Relaxed structures from a DFT study of gaseous NI; name: nitrogen monoiodide

They can include metastable forms and fragments. An ion may have rearranged or come apart. Learned potentials proposed many of the starting structures.

The neutral form of NI (1 I and 1 N atoms, triplet), relaxed in ωB97X-D3(BJ):
2
pbc="F F F"
N 0.908 0.198 -0.301
I -0.908 -0.198 0.301

The cation of NI (1 I and 1 N atoms, charge +1, doublet), relaxed in ωB97X-D3(BJ):
2
pbc="F F F"
N 0.848 0.209 -0.301
I -0.848 -0.209 0.301

The anion of NI (1 I and 1 N atoms, charge -1, quartet), relaxed in ωB97X-D3(BJ):
2
pbc="F F F"
N 1.431 0.335 -0.484
I -1.431 -0.335 0.484
